Relaxed structures: P4/nmm BiOF(001) on Pm-3m Sr3BiN(100)

4 cells of BiOF(001) on 2 of Sr3BiN(100), with [110] along [001]; the film is strained by −1.2% and −1.2% in the plane and +1.7% along its normal. The learned potential PET-MAD placed the film on the substrate, for up to three pairs of terminations. DFT then relaxed up to 6 Å on each side of the interface, with the rest of the substrate held and the rest of the film rigid, and the same atoms of each slab alone.

The interface (34 Bi, 24 F, 10 N, 24 O and 30 Sr atoms), relaxed in r2SCAN+rVV10:
122
Lattice="0 5.2091 0 -10.4183 0 0 0 0 60.48" pbc="T T F"
Sr -3.163 0.001 7.716
N -2.515 2.593 7.805
Sr -0.294 2.605 7.835
Sr -2.956 2.603 10.241
Bi -10.411 5.207 10.161
Sr -7.599 2.603 10.326
Bi -5.247 5.207 10.486
Sr -0.031 2.604 12.746
Sr -2.582 0 12.845
N -7.813 2.603 12.781
Sr -7.842 0 12.854
N -2.599 2.602 12.916
Sr -5.191 2.604 12.976
Bi -5.209 0 15.464
Bi 0 0 15.464
Sr -7.814 2.605 15.464
Sr -2.605 2.605 15.464
Sr -7.814 0 18.069
Sr -2.605 0 18.069
N -7.814 2.605 18.069
Sr -5.209 2.605 18.069
N -2.605 2.605 18.069
Sr 0 2.605 18.069
Bi -5.209 0 20.673
Bi 0 0 20.673
Sr -7.814 2.605 20.673
Sr -2.605 2.605 20.673
Sr -7.814 0 23.278
Sr -2.605 0 23.278
N -7.814 2.605 23.278
Sr -5.209 2.605 23.278
N -2.605 2.605 23.278
Sr 0 2.605 23.278
Bi -5.209 0 25.882
Bi 0 0 25.882
Sr -7.814 2.605 25.882
Sr -2.605 2.605 25.882
Sr -10.407 2.603 28.378
Sr -2.642 0.003 28.479
N -7.811 2.6 28.51
Sr -7.8 5.203 28.486
Sr -5.23 2.609 28.598
N -2.612 2.607 28.573
Bi -0.052 5.198 30.76
Sr -2.389 2.616 31.018
Sr -7.997 2.568 31.066
Bi -5.267 0.042 31.155
Sr -5.29 2.703 33.617
Sr -8.758 5.145 33.567
N -7.803 2.525 33.813
F -3.58 3.708 34.985
F -10.156 1.342 35.215
F -5.533 1.849 35.811
F -8.027 4.89 35.8
Bi -8.079 2.215 35.883
Bi -2.979 1.996 36.79
Bi -0.268 4.635 36.858
Bi -5.583 4.667 36.875
O -9.461 0.687 38.029
O -1.617 0.668 38
O -9.477 3.335 38.046
O -4.202 3.291 37.995
O -1.653 3.256 37.972
O -6.803 0.705 38.1
O -4.203 0.699 38.055
O -6.8 3.358 38.07
Bi -0.228 1.995 39.323
Bi -8.145 4.627 39.279
Bi -5.637 2.021 39.352
Bi -2.914 4.519 39.459
F -8.137 2.004 40.212
F -2.891 2.182 40.2
F -0.519 4.543 40.221
F -5.291 4.571 40.243
F -5.519 1.99 42.146
F -0.31 1.99 42.146
F -8.123 4.594 42.146
F -2.914 4.594 42.146
Bi -8.124 1.991 43.001
Bi -2.915 1.991 43.001
Bi -5.519 4.595 43.001
Bi -0.31 4.595 43.001
O -9.426 0.688 44.318
O -6.822 0.687 44.318
O -4.217 0.688 44.318
O -1.613 0.687 44.318
O -9.427 3.292 44.318
O -6.821 3.292 44.318
O -4.218 3.292 44.318
O -1.612 3.292 44.318
Bi -5.517 1.991 45.635
Bi -0.308 1.991 45.635
Bi -8.121 4.596 45.635
Bi -2.912 4.596 45.635
F -8.127 1.987 46.485
F -2.918 1.987 46.485
F -5.522 4.592 46.485
F -0.313 4.592 46.485
F -5.513 1.999 48.416
F -0.304 1.999 48.416
F -8.118 4.604 48.416
F -2.909 4.604 48.416
Bi -8.151 1.976 49.287
Bi -2.942 1.976 49.287
Bi -5.546 4.581 49.287
Bi -0.337 4.581 49.287
O -9.442 0.683 50.59
O -6.842 0.678 50.593
O -4.233 0.683 50.59
O -1.633 0.678 50.593
O -9.447 3.282 50.593
O -6.837 3.287 50.59
O -4.237 3.282 50.593
O -1.628 3.287 50.59
Bi -5.579 1.916 51.91
Bi -0.37 1.916 51.91
Bi -8.184 4.52 51.91
Bi -2.975 4.52 51.91
F -8.049 2.122 52.722
F -2.84 2.122 52.722
F -5.444 4.727 52.722
F -0.235 4.727 52.722

The strained slab of P4/nmm BiOF(001) alone (24 Bi, 24 F and 24 O atoms), relaxed in r2SCAN+rVV10:
72
Lattice="0 5.2091 0 -10.4183 0 0 0 0 30.24" pbc="T T F"
F -5.365 2.151 6.738
F -0.157 2.151 6.737
F -8.296 4.425 6.739
F -3.086 4.425 6.739
Bi -8.185 2.036 7.543
Bi -2.976 2.038 7.544
Bi -5.486 4.546 7.544
Bi -0.277 4.545 7.545
O -9.438 0.686 8.849
O -6.833 0.685 8.843
O -4.229 0.686 8.85
O -1.624 0.685 8.843
O -6.834 3.29 8.849
O -9.439 3.29 8.878
O -4.23 3.291 8.879
O -1.625 3.29 8.85
Bi -5.566 1.954 10.165
Bi -0.357 1.954 10.165
Bi -8.102 4.628 10.165
Bi -2.893 4.628 10.165
F -8.058 1.909 11.023
F -2.85 1.909 11.021
F -5.602 4.668 11.021
F -0.393 4.667 11.022
F -5.52 1.987 12.959
F -0.311 1.987 12.959
F -8.124 4.592 12.959
F -2.915 4.592 12.959
Bi -8.125 1.988 13.814
Bi -2.916 1.988 13.814
Bi -5.52 4.593 13.814
Bi -0.311 4.593 13.814
O -9.427 0.685 15.131
O -6.823 0.684 15.131
O -4.218 0.685 15.131
O -1.614 0.684 15.131
O -9.428 3.289 15.131
O -6.822 3.29 15.131
O -4.218 3.289 15.131
O -1.613 3.29 15.131
Bi -5.518 1.989 16.448
Bi -0.309 1.989 16.448
Bi -8.123 4.593 16.448
Bi -2.913 4.593 16.448
F -8.128 1.985 17.298
F -2.919 1.985 17.298
F -5.524 4.589 17.298
F -0.314 4.589 17.298
F -5.514 1.996 19.229
F -0.305 1.996 19.229
F -8.119 4.601 19.229
F -2.91 4.601 19.229
Bi -8.152 1.973 20.099
Bi -2.943 1.973 20.099
Bi -5.547 4.578 20.099
Bi -0.338 4.578 20.099
O -9.443 0.68 21.403
O -6.843 0.675 21.406
O -4.234 0.68 21.403
O -1.634 0.675 21.406
O -9.447 3.28 21.406
O -6.838 3.284 21.403
O -4.238 3.28 21.406
O -1.629 3.284 21.403
Bi -5.58 1.913 22.723
Bi -0.371 1.913 22.723
Bi -8.185 4.518 22.723
Bi -2.976 4.518 22.723
F -8.05 2.12 23.534
F -2.841 2.12 23.534
F -5.445 4.724 23.534
F -0.236 4.724 23.534
